Relaxed structures from a DFT study of these cases:
- a single Ru adatom on bare RuAl(110)
- a 2-atom Ru cluster on bare RuAl(110)
- a 3-atom Ru cluster on bare RuAl(110)
- a 4-atom Ru cluster on bare RuAl(110)
- a 5-atom Ru cluster on bare RuAl(110)
- a 6-atom Ru cluster on bare RuAl(110)

They can include metastable forms and reference structures, such as a clean host or a free molecule. Learned potentials proposed many of the starting structures, and made any amorphous part.

A slab (Al32Ru36), relaxed in PBEsol with the first 32 atoms held:
68
Lattice="11.9071 0 0 -5.9535 8.4196 0 0 0 24.8" pbc="T T F"
Al 1.488 0 2
Al 4.465 0 2
Al 7.442 0 2
Al 10.419 0 2
Ru 0 2.105 2
Ru 2.977 2.105 2
Ru 5.954 2.105 2
Ru 8.93 2.105 2
Al -1.488 4.21 2
Al 1.488 4.21 2
Al 4.465 4.21 2
Al 7.442 4.21 2
Ru -2.977 6.315 2
Ru 0 6.315 2
Ru 2.977 6.315 2
Ru 5.954 6.315 2
Ru 0 0 4.105
Ru 2.977 0 4.105
Ru 5.954 0 4.105
Ru 8.93 0 4.105
Al -1.488 2.105 4.105
Al 1.488 2.105 4.105
Al 4.465 2.105 4.105
Al 7.442 2.105 4.105
Ru -2.977 4.21 4.105
Ru 0 4.21 4.105
Ru 2.977 4.21 4.105
Ru 5.954 4.21 4.105
Al -4.465 6.315 4.105
Al -1.488 6.315 4.105
Al 1.488 6.315 4.105
Al 4.465 6.315 4.105
Al -1.439 4.221 6.129
Al 1.439 4.221 6.131
Al 4.418 4.22 6.145
Al 7.489 4.219 6.145
Al 4.487 0.017 6.216
Al 7.42 0.017 6.215
Ru 0 2.089 6.165
Ru 2.945 2.114 6.2
Ru 8.962 2.114 6.2
Ru -2.969 6.325 6.241
Ru 0 6.331 6.191
Ru 2.97 6.327 6.243
Ru 5.954 6.279 6.233
Al -4.478 8.411 6.17
Al 4.479 8.411 6.171
Ru 5.953 2.148 6.251
Al 4.277 2.041 8.284
Al 7.631 2.042 8.284
Al -1.426 2.054 8.298
Al 1.425 2.061 8.298
Ru 5.952 4.123 8.268
Ru -2.791 4.228 8.271
Ru -0.004 4.217 8.27
Ru 2.796 4.229 8.272
Al -1.421 6.398 8.342
Al 1.418 6.391 8.343
Ru -3.05 8.357 8.262
Ru 3.046 8.354 8.261
Ru 5.956 8.379 8.269
Ru 5.956 0.108 8.416
Al 4.493 6.26 8.38
Al 7.416 6.258 8.378
Ru 5.954 2.193 10.042
Ru 4.314 4.123 10.1
Ru 7.595 4.123 10.097
Ru 5.955 4.282 11.652

A slab (Al32Ru36), relaxed in PBEsol with the first 32 atoms held:
68
Lattice="11.9071 0 0 -5.9535 8.4196 0 0 0 24.8" pbc="T T F"
Al 1.488 0 2
Al 4.465 0 2
Al 7.442 0 2
Al 10.419 0 2
Ru 0 2.105 2
Ru 2.977 2.105 2
Ru 5.954 2.105 2
Ru 8.93 2.105 2
Al -1.488 4.21 2
Al 1.488 4.21 2
Al 4.465 4.21 2
Al 7.442 4.21 2
Ru -2.977 6.315 2
Ru 0 6.315 2
Ru 2.977 6.315 2
Ru 5.954 6.315 2
Ru 0 0 4.105
Ru 2.977 0 4.105
Ru 5.954 0 4.105
Ru 8.93 0 4.105
Al -1.488 2.105 4.105
Al 1.488 2.105 4.105
Al 4.465 2.105 4.105
Al 7.442 2.105 4.105
Ru -2.977 4.21 4.105
Ru 0 4.21 4.105
Ru 2.977 4.21 4.105
Ru 5.954 4.21 4.105
Al -4.465 6.315 4.105
Al -1.488 6.315 4.105
Al 1.488 6.315 4.105
Al 4.465 6.315 4.105
Al 7.481 0.011 6.128
Al 1.527 4.199 6.128
Al 1.468 0.005 6.181
Al 4.45 0.002 6.192
Al 10.414 0.003 6.188
Ru -0.016 2.117 6.234
Ru 2.986 2.092 6.21
Ru 5.938 2.093 6.234
Ru 8.94 2.118 6.211
Al -1.503 4.208 6.192
Al 4.461 4.207 6.187
Al 7.422 4.205 6.182
Ru -2.977 6.315 6.221
Ru 0.023 6.315 6.219
Ru 2.983 6.315 6.175
Ru 5.926 6.315 6.158
Al -1.383 6.315 8.229
Al 7.297 6.314 8.221
Ru 8.907 0.001 8.258
Ru 11.864 0.014 8.279
Ru 6.058 0.057 8.281
Al 1.516 2.045 8.315
Al 7.469 2.166 8.315
Ru 0.104 4.153 8.281
Ru 2.954 4.21 8.258
Ru 5.91 4.196 8.279
Al 1.519 6.315 8.321
Al 4.438 6.316 8.301
Al 4.42 2.094 8.385
Al 10.374 2.115 8.385
Ru 8.896 4.245 8.367
Ru -3.012 8.385 8.367
Ru -1.253 4.582 10.149
Ru -2.981 6.315 10.091
Ru -1.253 8.049 10.149
Ru -0.87 6.315 11.624

A slab (Al32Ru36, net moment 7.5 μB), relaxed in r2SCAN+rVV10 with the first 32 atoms held:
68
Lattice="11.9071 0 0 -5.9535 8.4196 0 0 0 24.8" pbc="T T F"
Al 1.488 0 2
Al 4.465 0 2
Al 7.442 0 2
Al 10.419 0 2
Ru 0 2.105 2
Ru 2.977 2.105 2
Ru 5.954 2.105 2
Ru 8.93 2.105 2
Al -1.488 4.21 2
Al 1.488 4.21 2
Al 4.465 4.21 2
Al 7.442 4.21 2
Ru -2.977 6.315 2
Ru 0 6.315 2
Ru 2.977 6.315 2
Ru 5.954 6.315 2
Ru 0 0 4.105
Ru 2.977 0 4.105
Ru 5.954 0 4.105
Ru 8.93 0 4.105
Al -1.488 2.105 4.105
Al 1.488 2.105 4.105
Al 4.465 2.105 4.105
Al 7.442 2.105 4.105
Ru -2.977 4.21 4.105
Ru 0 4.21 4.105
Ru 2.977 4.21 4.105
Ru 5.954 4.21 4.105
Al -4.465 6.315 4.105
Al -1.488 6.315 4.105
Al 1.488 6.315 4.105
Al 4.465 6.315 4.105
Ru -0.032 2.105 6.167
Ru 2.977 2.105 6.151
Ru 5.986 2.105 6.167
Ru 8.93 2.105 6.207
Al -1.498 4.215 6.21
Al 1.46 4.222 6.184
Al 4.493 4.222 6.184
Al 7.451 4.215 6.21
Ru -2.977 6.329 6.218
Ru 0 6.315 6.216
Ru 2.977 6.3 6.218
Ru 5.954 6.315 6.216
Al -4.493 8.408 6.184
Al -1.46 8.408 6.184
Al 1.498 8.415 6.21
Al 4.456 8.415 6.21
Al 1.453 2.105 8.07
Al 4.501 2.105 8.07
Ru 8.93 0.036 8.309
Al -1.453 2.105 8.32
Al 7.407 2.105 8.32
Ru 8.931 4.174 8.309
Ru 2.977 4.251 8.314
Al -1.489 6.266 8.317
Al 7.442 6.265 8.317
Al 1.489 6.364 8.317
Al 4.465 6.364 8.317
Ru -2.977 8.378 8.314
Ru 0.04 4.222 8.4
Ru 5.913 4.222 8.4
Ru -5.913 8.407 8.4
Ru -0.04 8.408 8.4
Ru 1.738 0.94 10.238
Ru 4.216 0.94 10.239
Ru 1.738 3.27 10.238
Ru 4.216 3.27 10.238

A slab (Al32Ru36, net moment 3.2 μB), relaxed in RPBE with the first 32 atoms held:
68
Lattice="11.9071 0 0 -5.9535 8.4196 0 0 0 24.8" pbc="T T F"
Al 1.488 0 2
Al 4.465 0 2
Al 7.442 0 2
Al 10.419 0 2
Ru 0 2.105 2
Ru 2.977 2.105 2
Ru 5.954 2.105 2
Ru 8.93 2.105 2
Al -1.488 4.21 2
Al 1.488 4.21 2
Al 4.465 4.21 2
Al 7.442 4.21 2
Ru -2.977 6.315 2
Ru 0 6.315 2
Ru 2.977 6.315 2
Ru 5.954 6.315 2
Ru 0 0 4.105
Ru 2.977 0 4.105
Ru 5.954 0 4.105
Ru 8.93 0 4.105
Al -1.488 2.105 4.105
Al 1.488 2.105 4.105
Al 4.465 2.105 4.105
Al 7.442 2.105 4.105
Ru -2.977 4.21 4.105
Ru 0 4.21 4.105
Ru 2.977 4.21 4.105
Ru 5.954 4.21 4.105
Al -4.465 6.315 4.105
Al -1.488 6.315 4.105
Al 1.488 6.315 4.105
Al 4.465 6.315 4.105
Ru -0.031 2.105 6.22
Ru 2.977 2.105 6.2
Ru 5.985 2.105 6.22
Al 1.464 4.219 6.239
Al 4.49 4.219 6.239
Al -4.49 8.411 6.238
Al -1.463 8.411 6.239
Ru 8.93 2.105 6.257
Al -1.497 4.216 6.262
Al 7.451 4.216 6.263
Ru -2.977 6.331 6.263
Ru 0 6.315 6.268
Ru 2.977 6.298 6.263
Ru 5.954 6.315 6.268
Al 1.497 8.413 6.263
Al 4.456 8.413 6.263
Al 1.46 2.105 8.185
Al 4.494 2.105 8.185
Ru 8.93 0.037 8.401
Al -1.451 2.104 8.446
Al 7.405 2.106 8.446
Ru 2.977 4.247 8.419
Ru 8.931 4.173 8.401
Al -1.495 6.271 8.434
Al 7.448 6.27 8.434
Al 1.495 6.359 8.434
Al 4.459 6.359 8.434
Ru -2.977 8.383 8.419
Ru 0.035 4.226 8.504
Ru 5.918 4.227 8.504
Ru -5.918 8.403 8.504
Ru -0.035 8.403 8.504
Ru 1.725 0.926 10.394
Ru 4.229 0.925 10.395
Ru 1.725 3.284 10.395
Ru 4.229 3.284 10.394

A slab (Al32Ru36, net moment 3.6 μB), relaxed in r2SCAN+rVV10 with the first 32 atoms held:
68
Lattice="11.9071 0 0 -5.9535 8.4196 0 0 0 24.8" pbc="T T F"
Al 1.488 0 2
Al 4.465 0 2
Al 7.442 0 2
Al 10.419 0 2
Ru 0 2.105 2
Ru 2.977 2.105 2
Ru 5.954 2.105 2
Ru 8.93 2.105 2
Al -1.488 4.21 2
Al 1.488 4.21 2
Al 4.465 4.21 2
Al 7.442 4.21 2
Ru -2.977 6.315 2
Ru 0 6.315 2
Ru 2.977 6.315 2
Ru 5.954 6.315 2
Ru 0 0 4.105
Ru 2.977 0 4.105
Ru 5.954 0 4.105
Ru 8.93 0 4.105
Al -1.488 2.105 4.105
Al 1.488 2.105 4.105
Al 4.465 2.105 4.105
Al 7.442 2.105 4.105
Ru -2.977 4.21 4.105
Ru 0 4.21 4.105
Ru 2.977 4.21 4.105
Ru 5.954 4.21 4.105
Al -4.465 6.315 4.105
Al -1.488 6.315 4.105
Al 1.488 6.315 4.105
Al 4.465 6.315 4.105
Al -1.441 4.221 6.134
Al 1.441 4.221 6.135
Al 4.428 4.219 6.142
Al 7.479 4.218 6.142
Al 4.485 0.011 6.219
Al 7.422 0.011 6.219
Ru 0 2.092 6.175
Ru 2.953 2.113 6.208
Ru 5.954 2.138 6.249
Ru 8.954 2.113 6.208
Ru -2.977 6.329 6.241
Ru 0 6.327 6.192
Ru 2.977 6.33 6.242
Ru 5.954 6.288 6.235
Al -4.476 8.417 6.178
Al 4.477 8.417 6.178
Al 4.312 2.041 8.28
Al 7.595 2.041 8.279
Al -1.438 2.06 8.285
Al 1.437 2.063 8.285
Ru 5.954 4.141 8.289
Ru -2.819 4.225 8.281
Ru -0.002 4.208 8.29
Ru 2.821 4.226 8.281
Al -1.425 6.38 8.315
Al 1.423 6.378 8.316
Ru -3.042 8.359 8.294
Ru 3.041 8.358 8.293
Ru 5.955 8.384 8.298
Ru 5.954 0.085 8.428
Al 4.492 6.257 8.368
Al 7.416 6.256 8.368
Ru 5.954 2.199 10.094
Ru 4.301 4.088 10.135
Ru 7.608 4.087 10.135
Ru 5.954 4.369 11.68

A slab (Al32Ru36, net moment 0.9 μB), relaxed in RPBE with the first 32 atoms held:
68
Lattice="11.9071 0 0 -5.9535 8.4196 0 0 0 24.8" pbc="T T F"
Al 1.488 0 2
Al 4.465 0 2
Al 7.442 0 2
Al 10.419 0 2
Ru 0 2.105 2
Ru 2.977 2.105 2
Ru 5.954 2.105 2
Ru 8.93 2.105 2
Al -1.488 4.21 2
Al 1.488 4.21 2
Al 4.465 4.21 2
Al 7.442 4.21 2
Ru -2.977 6.315 2
Ru 0 6.315 2
Ru 2.977 6.315 2
Ru 5.954 6.315 2
Ru 0 0 4.105
Ru 2.977 0 4.105
Ru 5.954 0 4.105
Ru 8.93 0 4.105
Al -1.488 2.105 4.105
Al 1.488 2.105 4.105
Al 4.465 2.105 4.105
Al 7.442 2.105 4.105
Ru -2.977 4.21 4.105
Ru 0 4.21 4.105
Ru 2.977 4.21 4.105
Ru 5.954 4.21 4.105
Al -4.465 6.315 4.105
Al -1.488 6.315 4.105
Al 1.488 6.315 4.105
Al 4.465 6.315 4.105
Ru 0 2.095 6.221
Al -1.453 4.22 6.192
Al 1.453 4.22 6.192
Al 4.432 4.216 6.211
Al 7.476 4.216 6.211
Ru 0 6.326 6.241
Al -4.478 8.414 6.232
Al 4.478 8.414 6.231
Al 4.485 0.012 6.27
Al 7.422 0.012 6.27
Ru 2.953 2.11 6.251
Ru 5.954 2.136 6.295
Ru 8.954 2.11 6.251
Ru -2.974 6.327 6.284
Ru 2.975 6.327 6.284
Ru 5.954 6.285 6.281
Al -1.439 2.067 8.396
Al 1.439 2.065 8.396
Al 4.312 2.062 8.376
Al 7.595 2.062 8.376
Ru 5.954 4.148 8.422
Ru -2.83 4.232 8.407
Ru 0.001 4.21 8.381
Ru 2.829 4.231 8.407
Al -1.426 6.377 8.432
Al 1.427 6.379 8.432
Ru -3.032 8.364 8.38
Ru 3.033 8.365 8.381
Ru 5.953 8.385 8.386
Ru 5.953 0.088 8.531
Al 4.485 6.264 8.476
Al 7.421 6.265 8.477
Ru 5.954 2.17 10.231
Ru 4.304 4.09 10.324
Ru 7.603 4.091 10.324
Ru 5.954 4.351 11.902

A slab (Al32Ru37), relaxed in PBEsol with the first 32 atoms held:
69
Lattice="11.9071 0 0 -5.9535 8.4196 0 0 0 24.8" pbc="T T F"
Al 1.488 0 2
Al 4.465 0 2
Al 7.442 0 2
Al 10.419 0 2
Ru 0 2.105 2
Ru 2.977 2.105 2
Ru 5.954 2.105 2
Ru 8.93 2.105 2
Al -1.488 4.21 2
Al 1.488 4.21 2
Al 4.465 4.21 2
Al 7.442 4.21 2
Ru -2.977 6.315 2
Ru 0 6.315 2
Ru 2.977 6.315 2
Ru 5.954 6.315 2
Ru 0 0 4.105
Ru 2.977 0 4.105
Ru 5.954 0 4.105
Ru 8.93 0 4.105
Al -1.488 2.105 4.105
Al 1.488 2.105 4.105
Al 4.465 2.105 4.105
Al 7.442 2.105 4.105
Ru -2.977 4.21 4.105
Ru 0 4.21 4.105
Ru 2.977 4.21 4.105
Ru 5.954 4.21 4.105
Al -4.465 6.315 4.105
Al -1.488 6.315 4.105
Al 1.488 6.315 4.105
Al 4.465 6.315 4.105
Al -1.434 4.205 6.149
Al 1.445 4.209 6.134
Al 7.486 4.214 6.139
Al 4.431 8.405 6.143
Al 4.501 0.02 6.183
Al 7.427 0.016 6.232
Ru 0.01 2.061 6.216
Ru 2.936 2.1 6.229
Ru 5.953 2.141 6.219
Ru 8.955 2.113 6.2
Al 4.42 4.211 6.155
Ru -2.946 6.321 6.217
Ru 0.004 6.333 6.193
Ru 2.951 6.306 6.21
Ru 5.949 6.3 6.235
Al -4.468 8.399 6.189
Ru 9.007 -0.001 8.288
Al -1.418 2.1 8.321
Al 7.56 2.058 8.286
Al 4.322 2.152 8.276
Ru -2.853 4.168 8.313
Ru 0.049 4.238 8.273
Ru 2.807 4.241 8.327
Ru 5.984 4.16 8.259
Al -4.346 6.229 8.259
Al -1.422 6.342 8.312
Al 4.388 6.251 8.296
Al 1.431 6.459 8.327
Ru 5.874 8.355 8.343
Ru 5.888 0.152 8.403
Al 1.433 2.057 8.393
Ru -2.958 8.401 8.351
Ru -4.539 8.015 10.123
Ru 5.921 2.389 10.176
Ru 7.602 4.066 10.228
Ru 4.33 4.186 10.221
Ru 6.075 5.877 10.219

A slab (Al32Ru37), relaxed in PBEsol with the first 32 atoms held:
69
Lattice="11.9071 0 0 -5.9535 8.4196 0 0 0 24.8" pbc="T T F"
Al 1.488 0 2
Al 4.465 0 2
Al 7.442 0 2
Al 10.419 0 2
Ru 0 2.105 2
Ru 2.977 2.105 2
Ru 5.954 2.105 2
Ru 8.93 2.105 2
Al -1.488 4.21 2
Al 1.488 4.21 2
Al 4.465 4.21 2
Al 7.442 4.21 2
Ru -2.977 6.315 2
Ru 0 6.315 2
Ru 2.977 6.315 2
Ru 5.954 6.315 2
Ru 0 0 4.105
Ru 2.977 0 4.105
Ru 5.954 0 4.105
Ru 8.93 0 4.105
Al -1.488 2.105 4.105
Al 1.488 2.105 4.105
Al 4.465 2.105 4.105
Al 7.442 2.105 4.105
Ru -2.977 4.21 4.105
Ru 0 4.21 4.105
Ru 2.977 4.21 4.105
Ru 5.954 4.21 4.105
Al -4.465 6.315 4.105
Al -1.488 6.315 4.105
Al 1.488 6.315 4.105
Al 4.465 6.315 4.105
Al 4.519 0.001 6.12
Al 7.389 0 6.119
Al 1.544 0 6.157
Al 10.363 0 6.158
Ru 0 2.057 6.234
Ru 3.021 2.106 6.2
Ru 5.954 2.123 6.182
Ru 8.886 2.104 6.2
Al -1.465 4.183 6.221
Al 1.464 4.183 6.221
Al 4.49 4.237 6.22
Al 7.418 4.237 6.221
Ru -2.932 6.315 6.201
Ru 0 6.297 6.182
Ru 2.932 6.314 6.2
Ru 5.954 6.363 6.234
Ru 0.001 0 8.298
Ru 3.237 0.001 8.299
Ru 5.956 0 8.275
Al 1.652 2.078 8.258
Al 10.254 2.076 8.257
Al 4.558 2.219 8.32
Al 7.351 2.222 8.321
Ru -2.975 4.21 8.29
Ru 2.978 4.209 8.285
Al -1.396 6.202 8.321
Al 1.397 6.197 8.32
Al -4.302 6.342 8.258
Al 4.302 6.343 8.257
Ru 2.714 8.418 8.299
Ru -0.002 4.024 8.455
Ru 5.953 4.396 8.454
Ru 1.691 0 10.13
Ru 10.217 0 10.128
Ru 0 1.893 10.052
Ru 5.953 6.527 10.053
Ru 0 0.001 11.795

A slab (Al32Ru37, net moment 6.8 μB), relaxed in r2SCAN+rVV10 with the first 32 atoms held:
69
Lattice="11.9071 0 0 -5.9535 8.4196 0 0 0 24.8" pbc="T T F"
Al 1.488 0 2
Al 4.465 0 2
Al 7.442 0 2
Al 10.419 0 2
Ru 0 2.105 2
Ru 2.977 2.105 2
Ru 5.954 2.105 2
Ru 8.93 2.105 2
Al -1.488 4.21 2
Al 1.488 4.21 2
Al 4.465 4.21 2
Al 7.442 4.21 2
Ru -2.977 6.315 2
Ru 0 6.315 2
Ru 2.977 6.315 2
Ru 5.954 6.315 2
Ru 0 0 4.105
Ru 2.977 0 4.105
Ru 5.954 0 4.105
Ru 8.93 0 4.105
Al -1.488 2.105 4.105
Al 1.488 2.105 4.105
Al 4.465 2.105 4.105
Al 7.442 2.105 4.105
Ru -2.977 4.21 4.105
Ru 0 4.21 4.105
Ru 2.977 4.21 4.105
Ru 5.954 4.21 4.105
Al -4.465 6.315 4.105
Al -1.488 6.315 4.105
Al 1.488 6.315 4.105
Al 4.465 6.315 4.105
Al 1.445 4.211 6.142
Al 7.485 4.21 6.139
Al 4.505 0.015 6.183
Al 7.426 0.011 6.236
Ru 0.011 2.066 6.218
Ru 2.943 2.096 6.239
Ru 5.952 2.138 6.226
Ru 8.947 2.107 6.206
Al -1.436 4.203 6.153
Al 4.418 4.21 6.152
Ru -2.952 6.32 6.218
Ru 0.002 6.33 6.195
Ru 2.955 6.308 6.212
Ru 5.952 6.296 6.235
Al -4.471 8.399 6.199
Al 4.435 8.407 6.152
Ru 8.999 0.005 8.312
Al -1.426 2.108 8.298
Al 7.529 2.062 8.282
Al 4.355 2.152 8.276
Ru -2.866 4.173 8.329
Ru 0.042 4.24 8.301
Ru 2.829 4.242 8.346
Ru 5.977 4.176 8.27
Al -4.356 6.251 8.255
Al -1.431 6.335 8.296
Al 4.399 6.262 8.282
Al 1.438 6.441 8.306
Ru 5.89 0.125 8.419
Al 1.438 2.071 8.37
Ru -2.951 8.408 8.372
Ru 5.88 8.368 8.384
Ru 5.922 2.374 10.224
Ru 7.588 4.1 10.239
Ru 4.337 4.191 10.238
Ru 6.075 5.95 10.223
Ru -4.513 8.071 10.176

A slab (Al32Ru37, net moment 2.1 μB), relaxed in RPBE with the first 32 atoms held:
69
Lattice="11.9071 0 0 -5.9535 8.4196 0 0 0 24.8" pbc="T T F"
Al 1.488 0 2
Al 4.465 0 2
Al 7.442 0 2
Al 10.419 0 2
Ru 0 2.105 2
Ru 2.977 2.105 2
Ru 5.954 2.105 2
Ru 8.93 2.105 2
Al -1.488 4.21 2
Al 1.488 4.21 2
Al 4.465 4.21 2
Al 7.442 4.21 2
Ru -2.977 6.315 2
Ru 0 6.315 2
Ru 2.977 6.315 2
Ru 5.954 6.315 2
Ru 0 0 4.105
Ru 2.977 0 4.105
Ru 5.954 0 4.105
Ru 8.93 0 4.105
Al -1.488 2.105 4.105
Al 1.488 2.105 4.105
Al 4.465 2.105 4.105
Al 7.442 2.105 4.105
Ru -2.977 4.21 4.105
Ru 0 4.21 4.105
Ru 2.977 4.21 4.105
Ru 5.954 4.21 4.105
Al -4.465 6.315 4.105
Al -1.488 6.315 4.105
Al 1.488 6.315 4.105
Al 4.465 6.315 4.105
Al 4.494 0.017 6.24
Al -1.441 4.204 6.197
Al 1.451 4.21 6.191
Al 4.426 4.211 6.211
Al 7.476 4.212 6.197
Ru 0.002 6.332 6.242
Al 4.441 8.406 6.208
Al 7.427 0.013 6.284
Ru 0.011 2.066 6.265
Ru 2.944 2.099 6.287
Ru 5.952 2.136 6.279
Ru 8.946 2.11 6.253
Ru -2.954 6.319 6.268
Ru 2.955 6.309 6.258
Ru 5.952 6.299 6.291
Al -4.469 8.399 6.258
Ru 8.984 0.001 8.399
Al -1.424 2.091 8.408
Al 7.536 2.077 8.4
Al 4.347 2.155 8.387
Ru -2.858 4.175 8.419
Ru 0.034 4.235 8.38
Ru 2.829 4.24 8.443
Ru 5.972 4.179 8.39
Al -4.35 6.253 8.378
Al -1.43 6.343 8.403
Al 4.396 6.265 8.396
Al 1.433 6.433 8.418
Ru 5.897 0.125 8.514
Al 1.436 2.068 8.493
Ru -2.956 8.41 8.486
Ru 5.892 8.364 8.486
Ru -4.513 8.094 10.339
Ru 5.919 2.378 10.374
Ru 7.623 4.093 10.398
Ru 4.314 4.208 10.411
Ru 6.081 5.949 10.382

A slab (Al32Ru37, net moment 1.4 μB), relaxed in r2SCAN+rVV10 with the first 32 atoms held:
69
Lattice="11.9071 0 0 -5.9535 8.4196 0 0 0 24.8" pbc="T T F"
Al 1.488 0 2
Al 4.465 0 2
Al 7.442 0 2
Al 10.419 0 2
Ru 0 2.105 2
Ru 2.977 2.105 2
Ru 5.954 2.105 2
Ru 8.93 2.105 2
Al -1.488 4.21 2
Al 1.488 4.21 2
Al 4.465 4.21 2
Al 7.442 4.21 2
Ru -2.977 6.315 2
Ru 0 6.315 2
Ru 2.977 6.315 2
Ru 5.954 6.315 2
Ru 0 0 4.105
Ru 2.977 0 4.105
Ru 5.954 0 4.105
Ru 8.93 0 4.105
Al -1.488 2.105 4.105
Al 1.488 2.105 4.105
Al 4.465 2.105 4.105
Al 7.442 2.105 4.105
Ru -2.977 4.21 4.105
Ru 0 4.21 4.105
Ru 2.977 4.21 4.105
Ru 5.954 4.21 4.105
Al -4.465 6.315 4.105
Al -1.488 6.315 4.105
Al 1.488 6.315 4.105
Al 4.465 6.315 4.105
Al 4.517 0 6.122
Al 7.39 0 6.122
Al 1.538 0 6.151
Al 10.369 0 6.151
Ru 0 2.065 6.236
Ru 3.011 2.106 6.208
Ru 5.954 2.124 6.195
Ru 8.896 2.106 6.208
Al -1.469 4.187 6.221
Al 1.47 4.187 6.221
Al 4.484 4.232 6.221
Al 7.423 4.233 6.221
Ru -2.943 6.314 6.208
Ru 0 6.296 6.195
Ru 2.943 6.314 6.208
Ru 5.954 6.355 6.236
Ru 0 0 8.301
Ru 3.212 0 8.302
Ru 5.955 0 8.297
Ru 8.694 0 8.302
Al 1.623 2.079 8.263
Al 10.284 2.079 8.262
Al 4.544 2.213 8.307
Al 7.363 2.215 8.307
Ru -2.976 4.21 8.319
Ru 2.977 4.21 8.319
Al -1.409 6.207 8.307
Al 1.41 6.205 8.307
Al -4.33 6.34 8.263
Al 4.33 6.341 8.262
Ru -0.001 4.038 8.463
Ru 5.953 4.382 8.463
Ru 0 1.849 10.133
Ru 5.953 6.571 10.133
Ru 1.699 0 10.156
Ru 10.208 0 10.155
Ru 0 0 11.941

A slab (Al32Ru37, net moment 1.1 μB), relaxed in RPBE with the first 32 atoms held:
69
Lattice="11.9071 0 0 -5.9535 8.4196 0 0 0 24.8" pbc="T T F"
Al 1.488 0 2
Al 4.465 0 2
Al 7.442 0 2
Al 10.419 0 2
Ru 0 2.105 2
Ru 2.977 2.105 2
Ru 5.954 2.105 2
Ru 8.93 2.105 2
Al -1.488 4.21 2
Al 1.488 4.21 2
Al 4.465 4.21 2
Al 7.442 4.21 2
Ru -2.977 6.315 2
Ru 0 6.315 2
Ru 2.977 6.315 2
Ru 5.954 6.315 2
Ru 0 0 4.105
Ru 2.977 0 4.105
Ru 5.954 0 4.105
Ru 8.93 0 4.105
Al -1.488 2.105 4.105
Al 1.488 2.105 4.105
Al 4.465 2.105 4.105
Al 7.442 2.105 4.105
Ru -2.977 4.21 4.105
Ru 0 4.21 4.105
Ru 2.977 4.21 4.105
Ru 5.954 4.21 4.105
Al -4.465 6.315 4.105
Al -1.488 6.315 4.105
Al 1.488 6.315 4.105
Al 4.465 6.315 4.105
Al 1.533 0 6.217
Al 4.504 0 6.179
Al 7.404 0 6.179
Al 10.374 0 6.217
Ru 5.954 2.12 6.236
Ru 0 6.3 6.236
Ru 0 2.066 6.288
Ru 3.01 2.111 6.252
Ru 8.898 2.111 6.252
Al -1.465 4.188 6.277
Al 1.465 4.188 6.277
Al 4.489 4.232 6.277
Al 7.418 4.232 6.278
Ru -2.944 6.309 6.252
Ru 2.944 6.309 6.253
Ru 5.954 6.354 6.288
Ru 0 0 8.428
Ru 3.201 0 8.41
Ru 5.954 0 8.382
Ru 8.706 0 8.41
Al 1.627 2.07 8.364
Al 10.28 2.07 8.364
Al 4.548 2.202 8.415
Al 7.36 2.203 8.414
Ru -2.977 4.21 8.4
Ru 2.977 4.21 8.4
Al -1.406 6.218 8.415
Al 1.406 6.217 8.415
Al -4.326 6.35 8.365
Al 4.326 6.35 8.364
Ru 0 4.047 8.579
Ru 5.953 4.373 8.579
Ru 1.709 0 10.337
Ru 10.198 0 10.337
Ru 0 1.889 10.256
Ru 5.953 6.53 10.256
Ru 0 0 12.079

A slab (Al32Ru38), relaxed in PBEsol with the first 32 atoms held:
70
Lattice="11.9071 0 0 -5.9535 8.4196 0 0 0 24.8" pbc="T T F"
Al 1.488 0 2
Al 4.465 0 2
Al 7.442 0 2
Al 10.419 0 2
Ru 0 2.105 2
Ru 2.977 2.105 2
Ru 5.954 2.105 2
Ru 8.93 2.105 2
Al -1.488 4.21 2
Al 1.488 4.21 2
Al 4.465 4.21 2
Al 7.442 4.21 2
Ru -2.977 6.315 2
Ru 0 6.315 2
Ru 2.977 6.315 2
Ru 5.954 6.315 2
Ru 0 0 4.105
Ru 2.977 0 4.105
Ru 5.954 0 4.105
Ru 8.93 0 4.105
Al -1.488 2.105 4.105
Al 1.488 2.105 4.105
Al 4.465 2.105 4.105
Al 7.442 2.105 4.105
Ru -2.977 4.21 4.105
Ru 0 4.21 4.105
Ru 2.977 4.21 4.105
Ru 5.954 4.21 4.105
Al -4.465 6.315 4.105
Al -1.488 6.315 4.105
Al 1.488 6.315 4.105
Al 4.465 6.315 4.105
Al 1.435 8.406 6.137
Al 4.518 8.406 6.136
Al 1.513 0.003 6.214
Al 4.441 0.003 6.215
Ru -0.032 2.111 6.202
Ru 2.977 2.118 6.21
Ru 5.986 2.111 6.202
Ru 8.931 2.071 6.199
Al -1.526 4.215 6.15
Al 1.464 4.208 6.158
Al 4.49 4.208 6.158
Al 7.479 4.215 6.152
Ru -2.977 6.324 6.204
Ru -0.013 6.31 6.241
Ru 2.977 6.324 6.248
Ru 5.967 6.311 6.241
Ru 8.931 0.058 8.173
Al 1.334 2.044 8.248
Al 4.62 2.043 8.249
Al 7.479 2.118 8.336
Al 10.382 2.115 8.336
Ru 2.976 4.074 8.3
Ru -2.975 4.242 8.267
Ru -0.108 4.187 8.341
Ru 6.059 4.187 8.342
Al 1.467 6.168 8.308
Al 4.486 6.167 8.308
Al -4.42 6.385 8.34
Al -1.533 6.388 8.34
Ru 2.976 0.114 8.419
Ru 0.096 8.375 8.38
Ru 5.86 8.375 8.379
Ru 2.976 2.177 10.12
Ru 4.202 7.809 10.149
Ru 1.756 7.809 10.151
Ru 1.324 3.897 10.291
Ru 4.627 3.895 10.293
Ru 2.976 5.559 10.415
